Relaxed point defects in ZrO2 (I41/amd)

Each is one defect in a periodic cell, named by the atoms that it adds and removes. Nearby atoms may have rearranged, and its site needn't be the most stable one. Unless it was free, the lattice is the bulk crystal's, which may come from another functional.

One O vacancy (O47Zr24), relaxed in r2SCAN:
71
Lattice="0 0 10.6955 -2.0069 -10.0343 -5.3478 4.0137 -28.0959 -10.6955" pbc="T T T"
O 2.008 -34.128 -13.895
Zr 2.005 -36.138 -13.355
O 2.005 -36.179 -11.207
O 2.012 -32.086 -11.214
O 2.008 -28.095 -11.227
O 0.026 -20.07 -8.546
Zr 0.005 -22.073 -8.023
O 2.006 -34.116 -7.496
O 2.015 -30.059 -7.506
O 2.01 -26.13 -7.504
O 2.014 -22.085 -7.504
O 0.004 -22.092 -5.872
O -0.001 -18.042 -5.874
O -0.005 -14.032 -5.862
Zr 2.007 -18.06 -5.353
Zr 2.008 -34.136 -5.33
Zr 2.004 -30.102 -5.348
Zr 2.002 -26.097 -5.346
Zr 2.012 -22.077 -5.349
Zr 2.007 -14.048 -5.348
O 2.007 -36.163 -4.789
O 2.022 -32.118 -4.837
O 1.963 -28.099 -4.826
O 2.025 -24.085 -4.83
O 2 -20.068 -4.834
O 2.006 -16.053 -4.829
O 2.008 -30.11 -3.198
O 2.005 -26.089 -3.194
O 2.016 -22.074 -3.196
O 1.981 -18.06 -3.198
O 2.007 -14.048 -3.192
Zr 2.014 -32.113 -2.679
Zr 2.007 -28.099 -2.678
Zr 2.011 -24.084 -2.673
Zr 2.006 -20.064 -2.679
Zr 2.002 -16.057 -2.676
O 0.005 -20.067 -2.156
O -0.007 -16.045 -2.156
O -0.003 -12 -2.157
O -0.008 -8.071 -2.158
O 2.011 -24.098 -0.514
O 2.008 -20.088 -0.527
O 2.003 -16.039 -0.524
Zr -0.001 -20.07 -0.006
Zr -0.005 -16.053 -0.002
Zr 0.005 -12.033 0.002
Zr 0.003 -8.028 0
Zr -0.001 -3.994 0.018
O 0.001 -22.077 0.519
O 0.006 -18.063 0.514
O -0.018 -14.045 0.518
O 0.044 -10.031 0.522
O -0.015 -6.012 0.511
O 0 -1.967 0.559
O -0.001 -8.02 2.15
O -0.001 -4.003 2.148
O -0.009 -16.056 2.152
O 0.001 -12.042 2.153
Zr 0.001 -18.066 2.669
Zr -0.004 -14.047 2.675
Zr 0 -10.031 2.67
Zr -0.007 -6.017 2.669
Zr 0.002 -1.992 2.688
O 2.002 -18.064 3.191
O 2.007 -14.048 3.196
O -0.001 -10.035 4.816
O -0.006 -6.044 4.829
O 0.002 -1.951 4.837
O 0 -4.015 8.547
O 0 0 8.5
Zr 0 0 10.69
